Relaxed structures: C2/m CuAl(11-2) on R-3m PdCoO2(01-12)

1 cell of CuAl(11-2) on 3 of PdCoO2(01-12), with [1-10] along [01-1-1]; the film is strained by −1.0% and −2.7% in the plane and +1.5% along its normal. The learned potential PET-MAD placed the film on the substrate, for up to three pairs of terminations. DFT then relaxed up to 6 Å on each side of the interface, with the rest of the substrate held and the rest of the film rigid, and the same atoms of each slab alone.

The interface (25 Al, 15 Co, 25 Cu, 30 O and 15 Pd atoms), relaxed in r2SCAN+rVV10:
110
Lattice="0 6.133 0 -8.4511 0 0 0 0 38.4" pbc="T T F"
O -7.042 2.368 7.43
O -4.225 2.368 7.43
O -1.408 2.368 7.43
Pd -7.04 0.484 8.001
Pd -4.223 0.484 8.001
Pd -1.406 0.484 8.001
Co -8.45 3.41 7.973
Co -5.633 3.41 7.973
Co -2.816 3.41 7.973
O -7.041 4.635 8.417
O -4.224 4.635 8.417
O -1.407 4.635 8.417
O -5.633 3.045 9.776
O -2.816 3.045 9.776
O 0.001 3.045 9.776
Pd -8.45 1.116 10.308
Pd -5.633 1.116 10.308
Pd -2.816 1.116 10.308
Co -7.043 4.186 10.279
Co -4.226 4.186 10.279
Co -1.409 4.186 10.279
O -5.633 5.323 10.816
O -2.816 5.323 10.816
O 0.001 5.323 10.816
O -7.041 3.7 12.112
O -4.224 3.7 12.112
O -1.407 3.7 12.112
Pd -7.043 1.773 12.641
Pd -4.226 1.773 12.641
Pd -1.409 1.773 12.641
Co -5.634 4.839 12.641
Co -2.817 4.839 12.641
Co 0 4.839 12.641
O -7.043 5.984 13.168
O -4.228 5.985 13.161
O -1.407 5.981 13.174
O -0.005 4.339 14.462
O -5.631 4.354 14.461
O -2.824 4.358 14.461
Pd -2.812 2.409 14.946
Pd -5.641 2.41 14.968
Pd -0.011 2.392 14.961
Co -7.048 5.486 14.998
Co -4.223 5.517 14.993
Co -1.416 5.49 15.009
O -5.649 0.501 15.549
O -2.808 0.514 15.512
O -0.006 0.485 15.54
O -7.04 4.93 16.792
O -4.218 5.023 16.798
O -1.442 4.963 16.842
Pd -4.215 3.065 17.226
Pd -7.09 2.956 17.26
Pd -1.403 3.004 17.373
Co -8.442 6.011 17.433
Co -5.659 6.058 17.421
Co -2.828 6.095 17.476
O -4.274 1.125 17.932
O -7.069 1.038 17.975
O -1.351 1.032 18.091
Cu -5.794 3.913 19.187
Al -8.361 4.003 19.27
Al -3.356 4.547 19.26
Al -4.425 1.953 19.536
Al -0.728 0.446 19.751
Cu -6.955 1.737 19.848
Cu -2.041 2.597 19.811
Al -5.576 5.779 20.509
Cu -3.028 0.427 20.688
Cu -1.577 4.627 21.092
Cu -0.246 2.588 21.491
Al -6.214 3.323 21.59
Al -2.711 2.609 22.094
Al -7.341 0.798 22.199
Cu -4.85 1.255 22.201
Cu -1.32 0.442 22.529
Al -3.447 5.221 22.657
Al -8.401 4.465 23.019
Cu -5.928 5.242 23.075
Cu -4.538 3.259 23.601
Cu -3.14 1.281 24.174
Al -0.613 2.051 24.178
Al -5.611 1.29 24.603
Cu -7.697 6.087 24.744
Al -1.736 5.681 24.902
Cu -4.227 5.273 25.059
Al -6.313 3.937 25.2
Al -2.849 3.197 25.598
Cu -0.343 3.951 25.628
Cu -7.412 1.97 26.154
Cu -6.017 6.117 26.685
Al -3.519 0.767 26.759
Al -0.038 0.014 27.167
Cu -2.147 4.807 27.272
Al -4.602 4.424 27.481
Cu -7.097 3.982 27.585
Al -0.739 2.645 27.742
Al -5.728 1.927 28.1
Cu -3.215 2.666 28.18
Cu -1.9 0.657 28.744
Cu -0.457 4.829 29.213
Al -6.416 5.61 29.243
Cu -5.026 3.531 29.818
Al -2.851 4.748 29.823
Cu -1.458 2.739 30.106
Al -7.454 3.292 30.217
Al -0.003 0.826 30.326
Al -3.594 1.495 30.419
Cu -6.063 1.431 30.59
Cu -4.742 5.604 31.012

The strained slab of C2/m CuAl(11-2) alone (25 Al and 25 Cu atoms), relaxed in r2SCAN+rVV10:
50
Lattice="0 6.133 0 -8.4511 0 0 0 0 25.6" pbc="T T F"
Cu -5.907 3.78 6.887
Al -4.506 1.901 7.162
Al -8.31 3.87 7.159
Al -3.568 4.407 7.19
Cu -2 2.461 7.337
Cu -6.992 1.741 7.606
Al -0.567 0.414 7.7
Al -5.776 5.814 8.07
Cu -3.045 0.41 8.228
Cu -1.652 4.571 8.705
Cu -0.348 2.571 9.304
Al -6.215 3.336 9.335
Al -2.829 2.593 9.673
Cu -4.887 1.244 9.847
Al -7.365 0.856 9.989
Cu -1.397 0.433 10.207
Al -3.514 5.237 10.28
Al -8.447 4.498 10.686
Cu -5.97 5.257 10.761
Cu -4.56 3.285 11.32
Cu -3.193 1.307 11.841
Al -0.694 2.081 11.875
Al -5.66 1.318 12.288
Cu -7.746 6.115 12.43
Al -1.785 5.709 12.587
Cu -4.276 5.302 12.745
Al -6.362 3.965 12.885
Al -2.898 3.225 13.283
Cu -0.392 3.98 13.313
Cu -7.461 1.999 13.839
Cu -6.066 0.012 14.37
Al -3.568 0.795 14.444
Al -0.087 0.043 14.852
Cu -2.196 4.835 14.957
Al -4.651 4.452 15.166
Cu -7.146 4.011 15.27
Al -0.788 2.673 15.427
Al -5.777 1.956 15.785
Cu -3.265 2.694 15.865
Cu -1.949 0.685 16.429
Cu -0.507 4.857 16.898
Al -6.465 5.638 16.928
Cu -5.075 3.559 17.503
Al -2.9 4.776 17.508
Cu -1.508 2.767 17.791
Al -7.503 3.32 17.902
Al -0.052 0.854 18.011
Al -3.644 1.523 18.104
Cu -6.112 1.459 18.275
Cu -4.791 5.632 18.697

The interface (25 Al, 15 Co, 25 Cu, 30 O and 15 Pd atoms), relaxed in r2SCAN+rVV10:
110
Lattice="0 6.133 0 -8.4511 0 0 0 0 38.4" pbc="T T F"
O -7.042 2.368 7.487
O -4.225 2.368 7.487
O -1.408 2.368 7.487
Co -8.45 3.41 8.03
Co -5.633 3.41 8.03
Co -2.816 3.41 8.03
Pd -7.04 0.484 8.058
Pd -4.223 0.484 8.058
Pd -1.406 0.484 8.058
O -7.041 4.635 8.474
O -4.224 4.635 8.474
O -1.407 4.635 8.474
O -5.633 3.045 9.833
O -2.816 3.045 9.833
O 0.001 3.045 9.833
Co -7.043 4.186 10.336
Co -4.226 4.186 10.336
Co -1.409 4.186 10.336
Pd -8.45 1.116 10.364
Pd -5.633 1.116 10.364
Pd -2.816 1.116 10.364
O -5.633 5.323 10.873
O -2.816 5.323 10.873
O 0.001 5.323 10.873
O -7.041 3.7 12.169
O -4.224 3.7 12.169
O -1.407 3.7 12.169
Pd -7.043 1.773 12.697
Pd -4.226 1.773 12.697
Pd -1.409 1.773 12.697
Co -5.634 4.839 12.697
Co -2.817 4.839 12.697
Co 0 4.839 12.697
O -7.045 5.98 13.236
O -4.228 5.984 13.208
O -1.406 5.983 13.225
O -5.64 4.345 14.519
O -0.008 4.34 14.525
O -2.815 4.356 14.511
Pd -5.661 2.41 15.033
Pd -2.798 2.418 15.003
Pd -0.002 2.402 15.048
Co -4.228 5.504 15.026
Co -7.06 5.476 15.071
Co -1.404 5.496 15.057
O -5.66 0.489 15.572
O -2.81 0.511 15.554
O 0 0.492 15.61
O -4.215 5.003 16.812
O -7.067 4.941 16.912
O -1.425 5.001 16.879
Pd -4.168 3.066 17.243
Pd -1.418 3.089 17.431
Co -5.627 6.058 17.408
Co -2.844 6.116 17.428
Pd -7.097 3.01 17.476
Co -0.023 6.048 17.527
O -4.266 1.131 17.879
O -1.436 1.138 18.003
O -7.038 1.017 18.06
Cu -5.377 2.321 19.255
Al -2.845 4.235 19.332
Cu -4.159 0.205 19.655
Al -6.858 0.257 19.724
Al -1.722 0.86 19.734
Cu -0.393 4.989 19.936
Al -7.443 3.042 20.323
Cu -5.321 4.374 20.333
Al -3.801 2.209 21.033
Cu -1.44 3.037 20.973
Cu -8.43 1.055 21.45
Cu -7.112 5.166 21.968
Al -4.538 5.909 22.07
Al -1.127 5.182 22.354
Al -5.681 3.447 22.699
Cu -3.193 3.865 22.669
Cu -8.144 3.048 22.919
Al -1.778 1.715 23.064
Al -6.771 0.956 23.406
Cu -4.288 1.712 23.497
Cu -2.856 5.889 24.036
Cu -1.485 3.914 24.597
Al -7.429 4.668 24.627
Al -3.967 3.927 25.024
Cu -6.053 2.592 25.165
Al -0.092 2.185 25.323
Cu -2.583 1.778 25.48
Al -4.669 0.442 25.621
Cu -7.14 0.459 26.049
Al -1.205 5.835 26.019
Cu -5.77 4.609 26.579
Cu -4.376 2.616 27.104
Al -1.883 3.399 27.184
Al -6.83 2.655 27.607
Cu -0.496 1.318 27.669
Al -2.966 0.918 27.89
Cu -5.449 0.511 28.034
Al -7.53 5.294 28.184
Al -4.11 4.564 28.506
Cu -1.557 5.313 28.564
Cu -0.255 3.297 29.175
Cu -7.287 1.333 29.637
Al -4.59 2.087 29.769
Al -1.289 1.303 30.173
Cu -3.358 0.013 30.255
Cu -8.342 5.392 30.528
Al -2.088 3.978 30.648
Al -6.771 3.473 30.684
Al -5.832 5.955 30.652
Cu -4.449 4.087 31.004

The strained slab of C2/m CuAl(11-2) alone (25 Al and 25 Cu atoms), relaxed in r2SCAN+rVV10:
50
Lattice="0 6.133 0 -8.4511 0 0 0 0 25.6" pbc="T T F"
Cu -5.605 2.189 6.856
Cu -4.289 0.235 7.287
Al -6.763 0.157 7.409
Al -1.899 0.867 7.516
Al -2.884 4.508 7.61
Cu -0.444 5.068 7.767
Cu -5.324 4.278 8.034
Al -7.478 3.063 8.068
Al -3.935 2.225 8.614
Cu -1.436 2.978 8.657
Cu -0.006 1.015 9.12
Cu -7.13 5.164 9.7
Al -4.586 5.894 9.753
Al -1.159 5.172 10.131
Cu -3.233 3.836 10.318
Al -5.731 3.404 10.396
Cu -8.196 3.01 10.604
Al -1.847 1.673 10.726
Al -6.81 0.931 11.126
Cu -4.317 1.688 11.195
Cu -2.908 5.858 11.755
Cu -1.529 3.878 12.288
Al -7.473 4.633 12.317
Al -4.011 3.892 12.715
Cu -6.097 2.556 12.856
Al -0.136 2.15 13.013
Cu -2.627 1.743 13.171
Al -4.713 0.406 13.311
Cu -7.184 0.424 13.74
Al -1.249 5.799 13.71
Cu -5.814 4.574 14.269
Cu -4.42 2.581 14.794
Al -1.927 3.364 14.874
Al -6.874 2.62 15.297
Cu -0.54 1.282 15.359
Al -3.01 0.883 15.581
Cu -5.493 0.476 15.724
Al -7.574 5.259 15.874
Al -4.154 4.529 16.197
Cu -1.601 5.278 16.254
Cu -0.299 3.262 16.866
Cu -7.331 1.298 17.328
Al -4.634 2.052 17.46
Al -1.333 1.268 17.863
Cu -3.402 6.11 17.946
Cu -8.386 5.357 18.219
Al -2.132 3.943 18.338
Al -5.876 5.92 18.342
Al -6.815 3.438 18.374
Cu -4.493 4.051 18.695

The interface (25 Al, 15 Co, 25 Cu, 30 O and 15 Pd atoms), relaxed in r2SCAN+rVV10:
110
Lattice="0 6.133 0 -8.4511 0 0 0 0 38.4" pbc="T T F"
O -7.042 2.368 7.528
O -4.225 2.368 7.528
O -1.408 2.368 7.528
Pd -7.04 0.484 8.098
Pd -4.223 0.484 8.098
Pd -1.406 0.484 8.098
Co -8.45 3.41 8.07
Co -5.633 3.41 8.07
Co -2.816 3.41 8.07
O -7.041 4.635 8.514
O -4.224 4.635 8.514
O -1.407 4.635 8.514
O -5.633 3.045 9.873
O -2.816 3.045 9.873
O 0.001 3.045 9.873
Pd -8.45 1.116 10.405
Pd -5.633 1.116 10.405
Pd -2.816 1.116 10.405
Co -7.043 4.186 10.376
Co -4.226 4.186 10.376
Co -1.409 4.186 10.376
O -5.633 5.323 10.914
O -2.816 5.323 10.914
O 0.001 5.323 10.914
O -7.041 3.7 12.209
O -4.224 3.7 12.209
O -1.407 3.7 12.209
Pd -7.043 1.773 12.738
Pd -4.226 1.773 12.738
Pd -1.409 1.773 12.738
Co -5.634 4.839 12.738
Co -2.817 4.839 12.738
Co 0 4.839 12.738
O -7.045 5.983 13.262
O -4.224 5.984 13.256
O -1.407 5.982 13.273
O -2.813 4.347 14.558
O -0.002 4.34 14.562
O -5.632 4.352 14.555
Pd -5.637 2.413 15.056
Pd -2.801 2.408 15.068
Pd -0.007 2.399 15.079
Co -7.048 5.489 15.09
Co -4.219 5.502 15.082
Co -1.405 5.485 15.107
O -5.638 0.502 15.595
O -2.803 0.5 15.632
O -0.003 0.488 15.655
O -7.046 4.949 16.89
O -4.211 4.996 16.879
O -1.413 4.963 16.932
Pd -4.168 3.047 17.337
Pd -7.069 3 17.387
Pd -1.393 3.041 17.494
Co -8.449 6.033 17.542
Co -5.624 6.075 17.461
Co -2.825 6.081 17.517
O -4.239 1.1 18.009
O -7.052 1.066 18.052
O -1.401 1.085 18.112
Cu -6.023 4.397 19.186
Cu -5.063 2.166 19.491
Al -2.544 4.078 19.488
Al -6.839 0.404 19.738
Al -1.505 0.62 19.833
Cu -4.061 6.062 19.848
Cu -0.073 4.771 20.062
Al -7.06 2.86 20.814
Cu -4.623 3.963 20.979
Cu -1.161 2.82 21.175
Al -3.459 1.872 21.309
Cu -8.204 0.833 21.687
Cu -6.77 4.993 22.157
Al -4.269 5.74 22.445
Al -0.815 4.937 22.571
Cu -2.91 3.652 22.918
Al -5.416 3.245 23.116
Cu -7.871 2.837 23.204
Al -1.488 1.504 23.332
Al -6.505 0.739 23.684
Cu -3.96 1.516 23.834
Cu -2.542 5.666 24.321
Cu -1.19 3.699 24.889
Al -7.133 4.453 24.919
Al -3.672 3.712 25.316
Cu -5.757 2.377 25.457
Al -8.247 1.971 25.615
Cu -2.287 1.563 25.772
Al -4.373 0.227 25.913
Cu -6.842 0.239 26.341
Al -0.887 5.596 26.293
Cu -5.467 4.39 26.855
Cu -4.076 2.394 27.398
Al -1.621 3.189 27.498
Cu -0.202 1.1 27.947
Al -6.528 2.426 27.895
Al -2.68 0.647 28.141
Cu -5.143 0.301 28.336
Al -7.206 5.075 28.483
Al -4.027 4.278 28.931
Cu -1.221 5.112 28.875
Cu -8.406 3.074 29.452
Cu -6.987 1.103 29.942
Al -4.218 1.864 30.118
Al -1 1.074 30.453
Cu -3.053 5.864 30.509
Al -2.009 3.614 30.695
Al -6.356 3.287 30.777
Cu -8.004 5.16 30.837
Al -5.458 5.695 30.934

The strained slab of C2/m CuAl(11-2) alone (25 Al and 25 Cu atoms), relaxed in r2SCAN+rVV10:
50
Lattice="0 6.133 0 -8.4511 0 0 0 0 25.6" pbc="T T F"
Cu -6.568 4.147 6.735
Cu -5.224 2.083 7.247
Cu -3.949 0.066 7.756
Al -6.433 0.109 7.906
Al -1.525 0.672 7.946
Al -2.509 4.326 8.057
Cu -0.049 4.855 8.138
Cu -4.926 4.095 8.549
Al -7.117 2.786 8.624
Al -3.578 2.026 9.082
Cu -1.093 2.774 9.13
Cu -8.132 0.797 9.628
Cu -6.777 4.96 10.163
Al -4.226 5.717 10.228
Al -0.811 4.947 10.553
Cu -2.888 3.638 10.791
Al -5.375 3.211 10.886
Cu -7.851 2.804 11.098
Al -1.502 1.468 11.204
Al -6.458 0.722 11.612
Cu -3.962 1.491 11.688
Cu -2.554 5.651 12.22
Cu -1.178 3.679 12.768
Al -7.122 4.433 12.798
Al -3.66 3.692 13.195
Cu -5.746 2.357 13.336
Al -8.236 1.951 13.493
Cu -2.276 1.543 13.651
Al -4.362 0.207 13.791
Cu -6.83 0.219 14.22
Al -0.876 5.576 14.172
Cu -5.455 4.37 14.733
Cu -4.065 2.374 15.276
Al -1.61 3.169 15.376
Cu -0.191 1.08 15.825
Al -6.517 2.406 15.773
Al -2.669 0.627 16.019
Cu -5.131 0.281 16.215
Al -7.195 5.055 16.362
Al -4.016 4.258 16.81
Cu -1.21 5.092 16.754
Cu -8.394 3.054 17.331
Cu -6.976 1.083 17.821
Al -4.206 1.844 17.997
Al -0.989 1.054 18.332
Cu -3.041 5.844 18.388
Al -1.997 3.594 18.573
Al -6.344 3.267 18.656
Cu -7.993 5.14 18.716
Al -5.447 5.675 18.813
